Relaxed structures: R-3m LiRhO2(0001) on R-3c Al2O3(01-12)

6 cells of LiRhO2(0001) on 2 of Al2O3(01-12), with [10-10] along [01-1-1]; the film is strained by +4.3% and −2.7% in the plane and −0.6% along its normal. The learned potential PET-MAD placed the film on the substrate, for up to three pairs of terminations. DFT then relaxed up to 6 Å on each side of the interface, with the rest of the substrate held and the rest of the film rigid, and the same atoms of each slab alone.

The strained slab of R-3m LiRhO2(0001) alone (24 Li, 48 O and 24 Rh atoms), relaxed in r2SCAN+rVV10:
96
Lattice="0 5.1145 0 -9.4981 0 0 0 0 30.72" pbc="T T F"
Li -9.378 2.583 6.52
Li -6.212 2.583 6.52
Li -3.046 2.583 6.52
O -7.796 1.763 7.314
O -4.629 1.763 7.314
O -1.463 1.762 7.314
O -9.379 4.252 7.379
O -6.213 4.252 7.379
O -3.047 4.252 7.379
Rh -9.379 0.902 8.392
Rh -6.213 0.902 8.392
Rh -3.046 0.902 8.391
Rh -7.796 3.479 8.436
Rh -4.63 3.479 8.436
Rh -1.464 3.479 8.436
O -7.795 0.132 9.47
O -4.629 0.132 9.471
O -1.463 0.131 9.471
O -9.379 2.644 9.492
O -6.212 2.644 9.492
O -3.046 2.644 9.492
Li -7.807 1.752 10.716
Li -4.642 1.752 10.717
Li -1.474 1.755 10.714
Li -9.389 4.282 10.743
Li -6.22 4.286 10.74
Li -3.054 4.286 10.74
O -9.379 0.816 11.976
O -6.213 0.816 11.976
O -3.046 0.816 11.976
O -7.795 3.374 11.976
O -4.63 3.374 11.976
O -1.463 3.374 11.976
Rh -7.795 0.01 13.046
Rh -4.629 0.01 13.046
Rh -1.463 0.01 13.046
Rh -9.378 2.567 13.046
Rh -6.212 2.567 13.046
Rh -3.046 2.567 13.046
O -7.795 1.76 14.117
O -4.629 1.76 14.117
O -1.463 1.76 14.117
O -9.378 4.318 14.117
O -6.212 4.318 14.117
O -3.046 4.318 14.117
Li -9.378 0.862 15.361
Li -6.212 0.862 15.361
Li -3.046 0.862 15.361
Li -7.795 3.42 15.361
Li -4.629 3.42 15.361
Li -1.463 3.42 15.361
O -9.379 2.521 16.606
O -6.213 2.521 16.606
O -3.046 2.521 16.606
O -7.795 5.079 16.606
O -4.63 5.079 16.606
O -1.463 5.079 16.606
Rh -7.795 1.715 17.676
Rh -4.629 1.715 17.676
Rh -1.463 1.715 17.676
Rh -9.378 4.272 17.676
Rh -6.212 4.272 17.676
Rh -3.046 4.272 17.676
O -9.378 0.908 18.747
O -6.212 0.908 18.747
O -3.046 0.908 18.747
O -7.795 3.465 18.747
O -4.629 3.465 18.747
O -1.463 3.465 18.747
Li -9.37 2.535 19.983
Li -6.204 2.535 19.983
Li -3.038 2.535 19.983
Li -7.786 5.112 19.966
Li -4.62 5.112 19.966
Li -1.454 5.112 19.966
O -7.796 1.651 21.2
O -4.63 1.651 21.2
O -1.464 1.651 21.2
O -9.381 4.151 21.226
O -6.215 4.151 21.226
O -3.049 4.151 21.226
Rh -9.379 0.807 22.254
Rh -6.213 0.807 22.254
Rh -3.047 0.807 22.254
Rh -7.797 3.384 22.313
Rh -4.63 3.384 22.313
Rh -1.464 3.384 22.313
O -7.796 0.035 23.326
O -4.63 0.035 23.326
O -1.464 0.035 23.326
O -9.379 2.521 23.396
O -6.213 2.521 23.396
O -3.047 2.521 23.396
Li -7.794 1.681 24.172
Li -4.628 1.681 24.172
Li -1.462 1.681 24.172
